Relaxed structures: β-Al0.25In0.5Ga1.25O3/β-AlIn0.5Ga0.5O3 on β-Al0.5In0.5GaO3(−201)

Each layer is strained to the substrate's lattice, and an alloy is one ordered cell. In a superlattice, the layers' middles were held while the interfaces relaxed.

A superlattice of the two layers (Al15Ga21In12O72), relaxed in r2SCAN:
120
Lattice="15.1189 0 0 0 3.1 0 5.8912 0 28.3085" pbc="T T T"
In 5.052 0 0.03
In 10.074 0 0.028
Al 2.198 1.55 0.015
O 13.534 0 0.902
O 11.227 1.55 1.019
O 3.15 0 1.086
O 5.828 1.55 1.179
O 0.854 1.55 1.272
O 8.36 0 1.351
Ga 15.145 0 1.834
Ga 7.494 1.55 1.879
Ga 11.175 1.55 2.877
Ga 3.416 0 2.95
O 10.309 0 3.399
O 2.62 1.55 3.55
O 12.832 1.55 3.587
O 15.432 0 3.703
O 7.506 1.55 3.73
O 5.08 0 3.788
In 8.616 0 4.771
In 13.54 0 4.784
Al 1.236 1.55 4.762
Ga 5.738 1.55 4.79
O 1.873 0 5.702
O 14.686 1.55 5.799
O 6.717 0 5.871
O 9.347 1.55 5.947
O 11.86 0 6.127
O 4.309 1.55 6.064
Ga 3.484 0 6.626
Ga 11 1.55 6.661
Ga 6.935 0 7.739
Ga 14.671 1.55 7.654
O 13.81 0 8.186
O 6.124 1.55 8.321
O 16.333 1.55 8.362
O 3.813 0 8.487
O 11.011 1.55 8.51
O 8.594 0 8.572
In 12.116 0 9.539
Al 4.741 1.55 9.538
In 17.04 0 9.565
Ga 9.247 1.55 9.574
O 5.378 0 10.482
O 10.222 0 10.641
O 3.071 1.55 10.574
O 12.84 1.55 10.72
O 7.813 1.55 10.835
O 15.358 0 10.9
Ga 6.995 0 11.402
Ga 14.493 1.55 11.423
Ga 3.056 1.55 12.426
Ga 10.445 0 12.505
O 17.311 0 12.953
O 4.716 1.55 13.137
O 9.634 1.55 13.076
O 7.335 0 13.26
O 14.49 1.55 13.27
O 12.092 0 13.364
In 5.448 0 14.323
In 15.594 0 14.286
Al 8.28 1.55 14.324
Ga 12.743 1.55 14.367
O 8.959 0 15.25
O 6.6 1.55 15.333
O 13.722 0 15.449
O 16.33 1.55 15.451
O 11.262 1.55 15.596
O 3.743 0 15.65
Al 10.538 0 16.096
Ga 17.982 1.55 16.143
Ga 6.534 1.55 17.184
Al 13.952 0 17.251
O 5.653 0 17.677
O 13.208 1.55 17.732
O 10.858 0 17.885
O 8.203 1.55 17.861
O 17.878 1.55 17.993
O 15.526 0 18.101
In 8.983 0 19.003
In 19.033 0 18.983
Al 11.824 1.55 18.963
Al 16.203 1.55 19.024
O 12.505 0 19.887
O 10.145 1.55 19.988
O 17.158 0 20.102
O 4.695 1.55 20.118
O 14.815 1.55 20.241
O 7.246 0 20.312
Al 14.086 0 20.738
Ga 6.36 1.55 20.797
Ga 10.042 1.55 21.842
Al 17.436 0 21.9
O 9.157 0 22.327
O 16.706 1.55 22.398
O 14.363 0 22.537
O 11.707 1.55 22.52
O 6.257 1.55 22.65
O 19.016 0 22.752
Al 15.322 1.55 23.624
In 7.417 0 23.652
In 12.488 0 23.656
Al 19.697 1.55 23.675
O 16.003 0 24.543
O 13.645 1.55 24.651
O 5.539 0 24.769
O 8.207 1.55 24.781
O 18.313 1.55 24.905
O 10.751 0 24.972
Al 17.578 0 25.399
Ga 9.872 1.55 25.47
Ga 13.543 1.55 26.506
Al 5.814 0 26.571
O 12.66 0 26.996
O 20.201 1.55 27.077
O 17.845 0 27.2
O 15.209 1.55 27.181
O 9.783 1.55 27.323
O 7.405 0 27.401
Al 18.787 1.55 28.273
